Relaxed structures from a DFT study of the etch step CH3Cl(g) → CH3 (on 1 O) + Cl (on 2 Zn) (CH3Cl breaking its C-Cl bond) on bare wurtzite ZnO(10-10)

They can include metastable forms, forms that only their symmetry keeps from distorting, and reference structures, such as a clean host or a free molecule. Many lattices were held, and may come from another functional. Learned potentials proposed many of the starting structures, and made any amorphous part.

A slab (1 C, 1 Cl, 3 H, 64 O and 64 Zn atoms), relaxed in r2SCAN+rVV10 with the first 64 atoms held:
133
Lattice="12.9027 0 0 0 10.3924 0 0 0 25" pbc="T T F"
O 1.611 1.972 6
O 4.837 1.972 6
O 8.062 1.972 6
O 11.288 1.972 6
O 1.611 7.168 6
O 4.837 7.168 6
O 8.062 7.168 6
O 11.288 7.168 6
Zn 1.607 0.163 6.344
Zn 4.833 0.163 6.344
Zn 8.059 0.163 6.344
Zn 11.284 0.163 6.344
Zn 1.607 5.359 6.344
Zn 4.833 5.359 6.344
Zn 8.059 5.359 6.344
Zn 11.284 5.359 6.344
Zn 3.224 2.578 6.815
Zn 6.45 2.578 6.815
Zn 9.675 2.578 6.815
Zn 12.901 2.578 6.815
Zn 3.224 7.774 6.815
Zn 6.45 7.774 6.815
Zn 9.675 7.774 6.815
Zn 12.901 7.774 6.815
O 3.22 4.541 6.964
O 6.446 4.541 6.964
O 9.671 4.541 6.964
O 12.897 4.541 6.964
O 3.22 9.737 6.964
O 6.446 9.737 6.964
O 9.671 9.737 6.964
O 12.897 9.737 6.964
O 0.003 1.941 8.765
O 3.228 1.941 8.765
O 6.454 1.941 8.765
O 9.68 1.941 8.765
O 0.003 7.137 8.765
O 3.228 7.137 8.765
O 6.454 7.137 8.765
O 9.68 7.137 8.765
Zn -0.001 5.179 8.878
Zn 3.225 5.179 8.878
Zn 6.45 5.179 8.878
Zn 9.676 5.179 8.878
Zn -0.001 10.376 8.878
Zn 3.225 10.376 8.878
Zn 6.45 10.376 8.878
Zn 9.676 10.376 8.878
Zn 1.616 2.556 9.675
Zn 4.841 2.556 9.675
Zn 8.067 2.556 9.675
Zn 11.293 2.556 9.675
Zn 1.616 7.752 9.675
Zn 4.841 7.752 9.675
Zn 8.067 7.752 9.675
Zn 11.293 7.752 9.675
O 1.612 4.53 9.758
O 4.838 4.53 9.758
O 8.064 4.53 9.758
O 11.289 4.53 9.758
O 1.612 9.726 9.758
O 4.838 9.726 9.758
O 8.064 9.726 9.758
O 11.289 9.726 9.758
O 1.623 1.929 11.558
O 4.83 1.94 11.573
O 8.073 1.933 11.565
O 11.306 1.938 11.563
Zn 1.632 5.148 11.643
Zn 4.856 5.147 11.645
Zn 11.299 5.149 11.643
Zn 8.079 5.152 11.646
O 1.631 7.128 11.559
O 4.858 7.126 11.559
O 8.082 7.13 11.562
O 11.3 7.127 11.559
Zn 1.629 10.35 11.643
Zn 8.082 10.349 11.649
Zn 4.854 10.358 11.645
Zn 11.304 10.358 11.642
Zn 6.453 2.577 12.447
Zn 9.691 2.578 12.448
Zn 0.015 7.766 12.437
Zn 3.246 7.775 12.438
Zn 6.468 7.779 12.441
Zn 9.694 7.781 12.444
Zn 0.025 2.585 12.463
Zn 3.21 2.578 12.487
O 0.011 4.545 12.549
O 3.243 4.539 12.554
O 6.468 4.538 12.564
O 9.688 4.539 12.566
O 0.012 9.727 12.557
O 3.24 9.736 12.565
O 6.465 9.74 12.567
O 9.696 9.742 12.575
O 0.007 1.938 14.35
O 6.454 1.945 14.367
O 9.692 1.945 14.369
O 3.201 1.951 14.399
O 0.012 7.137 14.353
O 3.249 7.129 14.35
O 6.471 7.139 14.357
O 9.696 7.147 14.362
Zn 0.023 5.161 14.496
Zn 3.232 5.152 14.504
Zn 6.463 5.171 14.514
Zn 9.691 5.179 14.514
Zn 0.017 10.372 14.481
Zn 3.243 10.38 14.507
Zn 6.466 10.373 14.522
Zn 9.704 10.375 14.529
Zn 4.83 2.758 14.987
Zn 8.073 2.766 14.974
Zn 11.313 2.775 14.976
Zn 1.635 7.942 14.958
Zn 4.856 7.956 14.972
Zn 8.08 7.964 14.976
Zn 11.311 7.963 14.979
Zn 1.589 2.702 15.198
O 1.626 4.572 15.319
O 4.852 4.571 15.337
O 8.079 4.574 15.34
O 11.306 4.584 15.336
O 1.626 9.752 15.335
O 4.849 9.764 15.343
O 8.084 9.772 15.346
O 11.322 9.772 15.371
H 12.372 0.476 17.376
H 1.162 10.312 17.447
Cl 1.016 2.278 17.576
C 0.428 0.594 17.88
H 0.335 0.501 18.959

A slab (1 C, 1 Cl, 3 H, 64 O and 64 Zn atoms), relaxed in r2SCAN+rVV10 with the first 64 atoms held:
133
Lattice="12.9027 0 0 0 10.3924 0 0 0 25" pbc="T T F"
O 1.611 1.972 6
O 4.837 1.972 6
O 8.062 1.972 6
O 11.288 1.972 6
O 1.611 7.168 6
O 4.837 7.168 6
O 8.062 7.168 6
O 11.288 7.168 6
Zn 1.607 0.163 6.344
Zn 4.833 0.163 6.344
Zn 8.059 0.163 6.344
Zn 11.284 0.163 6.344
Zn 1.607 5.359 6.344
Zn 4.833 5.359 6.344
Zn 8.059 5.359 6.344
Zn 11.284 5.359 6.344
Zn 3.224 2.578 6.815
Zn 6.45 2.578 6.815
Zn 9.675 2.578 6.815
Zn 12.901 2.578 6.815
Zn 3.224 7.774 6.815
Zn 6.45 7.774 6.815
Zn 9.675 7.774 6.815
Zn 12.901 7.774 6.815
O 3.22 4.541 6.964
O 6.446 4.541 6.964
O 9.671 4.541 6.964
O 12.897 4.541 6.964
O 3.22 9.737 6.964
O 6.446 9.737 6.964
O 9.671 9.737 6.964
O 12.897 9.737 6.964
O 0.003 1.941 8.765
O 3.228 1.941 8.765
O 6.454 1.941 8.765
O 9.68 1.941 8.765
O 0.003 7.137 8.765
O 3.228 7.137 8.765
O 6.454 7.137 8.765
O 9.68 7.137 8.765
Zn -0.001 5.179 8.878
Zn 3.225 5.179 8.878
Zn 6.45 5.179 8.878
Zn 9.676 5.179 8.878
Zn -0.001 10.376 8.878
Zn 3.225 10.376 8.878
Zn 6.45 10.376 8.878
Zn 9.676 10.376 8.878
Zn 1.616 2.556 9.675
Zn 4.841 2.556 9.675
Zn 8.067 2.556 9.675
Zn 11.293 2.556 9.675
Zn 1.616 7.752 9.675
Zn 4.841 7.752 9.675
Zn 8.067 7.752 9.675
Zn 11.293 7.752 9.675
O 1.612 4.53 9.758
O 4.838 4.53 9.758
O 8.064 4.53 9.758
O 11.289 4.53 9.758
O 1.612 9.726 9.758
O 4.838 9.726 9.758
O 8.064 9.726 9.758
O 11.289 9.726 9.758
O 1.595 1.94 11.549
O 4.847 1.922 11.548
O 4.871 7.127 11.55
O 8.038 1.942 11.592
O 11.315 1.953 11.601
Zn 4.869 5.144 11.639
Zn 8.06 5.141 11.646
Zn 11.267 5.144 11.639
Zn 1.592 5.153 11.637
O 1.596 7.14 11.569
O 8.066 7.126 11.56
O 11.27 7.13 11.556
Zn 1.628 10.377 11.626
Zn 4.837 10.352 11.645
Zn 11.278 10.375 11.637
Zn 8.048 10.361 11.654
Zn 3.229 2.607 12.428
Zn 3.251 7.749 12.398
Zn 12.872 7.786 12.417
Zn 0.044 2.583 12.539
Zn 6.405 2.552 12.548
Zn 9.667 2.578 12.465
O 12.883 4.542 12.54
O 3.227 4.566 12.491
Zn 6.467 7.779 12.461
Zn 9.663 7.78 12.452
O 6.463 4.517 12.555
O 9.671 4.54 12.569
O 3.207 9.706 12.567
O 6.44 9.741 12.595
O 9.68 9.745 12.576
O 0.014 9.752 12.572
O 3.182 1.94 14.235
O 3.291 7.106 14.31
O 12.831 7.146 14.338
Zn 3.302 0.043 14.433
Zn 12.854 0.043 14.431
O 9.673 1.952 14.393
Zn 3.267 5.093 14.445
O 6.47 7.102 14.359
O 9.673 7.137 14.369
O 0.103 1.98 14.492
O 6.354 1.953 14.479
Zn 6.449 5.113 14.51
Zn 12.869 5.132 14.477
Zn 9.67 5.159 14.521
Zn 9.664 10.382 14.531
Zn 6.422 10.384 14.561
Zn 1.626 7.707 14.84
Zn 8.016 2.736 15.015
Zn 11.314 2.74 15.013
Zn 4.878 7.922 14.99
Zn 8.055 7.945 14.995
Zn 11.248 7.994 14.995
O 4.847 4.531 15.288
O 8.071 4.554 15.346
O 11.279 4.558 15.343
O 1.609 4.654 15.252
O 1.603 9.618 15.347
O 8.054 9.757 15.345
Zn 4.691 2.648 15.364
Zn 1.753 2.766 15.355
O 4.793 9.725 15.368
O 11.317 9.803 15.36
C 1.533 9.697 16.798
H 1.159 0.284 17.101
Cl 3.19 2.236 17.168
H 0.847 8.932 17.179
H 2.533 9.562 17.217

A slab (1 C, 1 Cl, 3 H, 64 O and 64 Zn atoms), relaxed in r2SCAN+rVV10 with the first 64 atoms held:
133
Lattice="12.9027 0 0 0 10.3924 0 0 0 25" pbc="T T F"
O 1.611 1.972 6
O 4.837 1.972 6
O 8.062 1.972 6
O 11.288 1.972 6
O 1.611 7.168 6
O 4.837 7.168 6
O 8.062 7.168 6
O 11.288 7.168 6
Zn 1.607 0.163 6.344
Zn 4.833 0.163 6.344
Zn 8.059 0.163 6.344
Zn 11.284 0.163 6.344
Zn 1.607 5.359 6.344
Zn 4.833 5.359 6.344
Zn 8.059 5.359 6.344
Zn 11.284 5.359 6.344
Zn 3.224 2.578 6.815
Zn 6.45 2.578 6.815
Zn 9.675 2.578 6.815
Zn 12.901 2.578 6.815
Zn 3.224 7.774 6.815
Zn 6.45 7.774 6.815
Zn 9.675 7.774 6.815
Zn 12.901 7.774 6.815
O 3.22 4.541 6.964
O 6.446 4.541 6.964
O 9.671 4.541 6.964
O 12.897 4.541 6.964
O 3.22 9.737 6.964
O 6.446 9.737 6.964
O 9.671 9.737 6.964
O 12.897 9.737 6.964
O 0.003 1.941 8.765
O 3.228 1.941 8.765
O 6.454 1.941 8.765
O 9.68 1.941 8.765
O 0.003 7.137 8.765
O 3.228 7.137 8.765
O 6.454 7.137 8.765
O 9.68 7.137 8.765
Zn -0.001 5.179 8.878
Zn 3.225 5.179 8.878
Zn 6.45 5.179 8.878
Zn 9.676 5.179 8.878
Zn -0.001 10.376 8.878
Zn 3.225 10.376 8.878
Zn 6.45 10.376 8.878
Zn 9.676 10.376 8.878
Zn 1.616 2.556 9.675
Zn 4.841 2.556 9.675
Zn 8.067 2.556 9.675
Zn 11.293 2.556 9.675
Zn 1.616 7.752 9.675
Zn 4.841 7.752 9.675
Zn 8.067 7.752 9.675
Zn 11.293 7.752 9.675
O 1.612 4.53 9.758
O 4.838 4.53 9.758
O 8.064 4.53 9.758
O 11.289 4.53 9.758
O 1.612 9.726 9.758
O 4.838 9.726 9.758
O 8.064 9.726 9.758
O 11.289 9.726 9.758
O 1.616 1.928 11.557
O 4.838 1.938 11.564
O 8.072 1.932 11.565
O 11.312 1.938 11.571
Zn 1.614 5.149 11.644
Zn 4.851 5.148 11.644
Zn 11.291 5.147 11.644
Zn 8.07 5.151 11.646
O 1.613 7.128 11.56
O 4.849 7.126 11.559
O 8.067 7.129 11.562
O 11.288 7.125 11.558
Zn 1.615 10.349 11.642
Zn 8.063 10.348 11.649
Zn 4.842 10.357 11.642
Zn 11.294 10.356 11.645
Zn 6.454 2.576 12.448
Zn 9.692 2.577 12.445
Zn 3.233 7.763 12.436
Zn 6.456 7.778 12.447
Zn 9.68 7.777 12.444
Zn 12.9 7.773 12.439
Zn 0.028 2.577 12.485
Zn 3.214 2.585 12.46
O 0.001 4.537 12.553
O 3.233 4.546 12.551
O 6.46 4.538 12.566
O 9.68 4.537 12.565
O 0.004 9.735 12.565
O 3.231 9.725 12.554
O 6.448 9.739 12.574
O 9.68 9.738 12.565
O 3.229 1.938 14.347
O 12.898 7.127 14.349
O 0.037 1.947 14.397
O 6.454 1.945 14.369
O 9.691 1.942 14.364
O 3.237 7.134 14.352
O 6.453 7.146 14.365
O 9.678 7.138 14.36
Zn 0.01 5.151 14.501
Zn 3.221 5.158 14.502
Zn 6.456 5.176 14.516
Zn 9.684 5.17 14.516
Zn 0.001 10.376 14.508
Zn 3.224 10.371 14.478
Zn 6.441 10.374 14.527
Zn 9.68 10.37 14.519
Zn 4.829 2.769 14.974
Zn 8.075 2.764 14.975
Zn 11.313 2.757 14.986
Zn 1.612 7.936 14.953
Zn 4.839 7.966 14.978
Zn 8.07 7.963 14.978
Zn 11.295 7.955 14.975
Zn 1.644 2.701 15.197
O 1.616 4.571 15.32
O 4.842 4.577 15.336
O 8.068 4.572 15.342
O 11.295 4.569 15.339
O 1.617 9.746 15.332
O 8.062 9.772 15.344
O 11.296 9.764 15.344
O 4.823 9.775 15.369
H 2.088 10.32 17.4
H 3.786 0.476 17.453
Cl 2.24 2.283 17.571
C 2.796 0.591 17.892
H 2.813 0.483 18.973

A slab (1 C, 1 Cl, 3 H, 64 O and 64 Zn atoms), relaxed in r2SCAN+rVV10 with the first 64 atoms held:
133
Lattice="12.9027 0 0 0 10.3924 0 0 0 25" pbc="T T F"
O 1.611 1.972 6
O 4.837 1.972 6
O 8.062 1.972 6
O 11.288 1.972 6
O 1.611 7.168 6
O 4.837 7.168 6
O 8.062 7.168 6
O 11.288 7.168 6
Zn 1.607 0.163 6.344
Zn 4.833 0.163 6.344
Zn 8.059 0.163 6.344
Zn 11.284 0.163 6.344
Zn 1.607 5.359 6.344
Zn 4.833 5.359 6.344
Zn 8.059 5.359 6.344
Zn 11.284 5.359 6.344
Zn 3.224 2.578 6.815
Zn 6.45 2.578 6.815
Zn 9.675 2.578 6.815
Zn 12.901 2.578 6.815
Zn 3.224 7.774 6.815
Zn 6.45 7.774 6.815
Zn 9.675 7.774 6.815
Zn 12.901 7.774 6.815
O 3.22 4.541 6.964
O 6.446 4.541 6.964
O 9.671 4.541 6.964
O 12.897 4.541 6.964
O 3.22 9.737 6.964
O 6.446 9.737 6.964
O 9.671 9.737 6.964
O 12.897 9.737 6.964
O 0.003 1.941 8.765
O 3.228 1.941 8.765
O 6.454 1.941 8.765
O 9.68 1.941 8.765
O 0.003 7.137 8.765
O 3.228 7.137 8.765
O 6.454 7.137 8.765
O 9.68 7.137 8.765
Zn -0.001 5.179 8.878
Zn 3.225 5.179 8.878
Zn 6.45 5.179 8.878
Zn 9.676 5.179 8.878
Zn -0.001 10.376 8.878
Zn 3.225 10.376 8.878
Zn 6.45 10.376 8.878
Zn 9.676 10.376 8.878
Zn 1.616 2.556 9.675
Zn 4.841 2.556 9.675
Zn 8.067 2.556 9.675
Zn 11.293 2.556 9.675
Zn 1.616 7.752 9.675
Zn 4.841 7.752 9.675
Zn 8.067 7.752 9.675
Zn 11.293 7.752 9.675
O 1.612 4.53 9.758
O 4.838 4.53 9.758
O 8.064 4.53 9.758
O 11.289 4.53 9.758
O 1.612 9.726 9.758
O 4.838 9.726 9.758
O 8.064 9.726 9.758
O 11.289 9.726 9.758
O 1.622 1.926 11.556
O 4.84 1.942 11.569
O 8.078 1.93 11.561
O 11.317 1.934 11.567
Zn 1.621 5.148 11.645
Zn 4.856 5.147 11.643
Zn 11.299 5.146 11.645
Zn 8.076 5.152 11.647
O 1.621 7.127 11.56
O 4.855 7.125 11.558
O 8.074 7.129 11.564
O 11.298 7.125 11.559
Zn 1.616 10.346 11.643
Zn 8.074 10.345 11.648
Zn 4.852 10.361 11.639
Zn 11.307 10.352 11.648
Zn 6.465 2.582 12.437
Zn 9.699 2.575 12.439
Zn 0.007 7.771 12.444
Zn 3.24 7.765 12.437
Zn 6.461 7.774 12.448
Zn 9.69 7.776 12.444
Zn 0.032 2.574 12.48
Zn 3.212 2.583 12.468
O 3.239 9.727 12.547
O 0.007 4.535 12.553
O 3.241 4.543 12.552
O 6.464 4.542 12.573
O 9.685 4.536 12.564
O 0.011 9.732 12.574
O 6.455 9.736 12.57
O 9.688 9.736 12.565
O 0.036 1.943 14.383
O 3.219 1.946 14.368
O 6.475 1.941 14.354
O 9.691 1.938 14.358
O 0.005 7.119 14.351
O 3.257 7.129 14.352
O 6.453 7.148 14.371
O 9.692 7.138 14.361
Zn 0.019 5.145 14.504
Zn 3.239 5.155 14.501
Zn 6.452 5.18 14.526
Zn 9.694 5.172 14.515
Zn 0.028 10.372 14.532
Zn 3.221 10.373 14.466
Zn 6.459 10.371 14.518
Zn 9.69 10.366 14.519
Zn 4.849 2.752 14.941
Zn 11.314 2.75 14.973
Zn 8.085 2.776 14.968
Zn 1.626 7.92 14.963
Zn 4.843 7.987 14.98
Zn 8.08 7.955 14.977
Zn 11.311 7.958 14.976
Zn 1.629 2.71 15.21
O 1.632 4.576 15.321
O 8.074 4.582 15.341
O 11.302 4.559 15.338
O 1.642 9.728 15.334
O 8.071 9.765 15.343
O 11.306 9.766 15.343
O 4.848 4.552 15.352
O 4.83 9.797 15.361
H 3.682 0.694 17.063
Cl 1.648 1.846 17.524
H 3.939 2.422 17.564
C 3.397 1.493 17.749
H 3.516 1.185 18.784
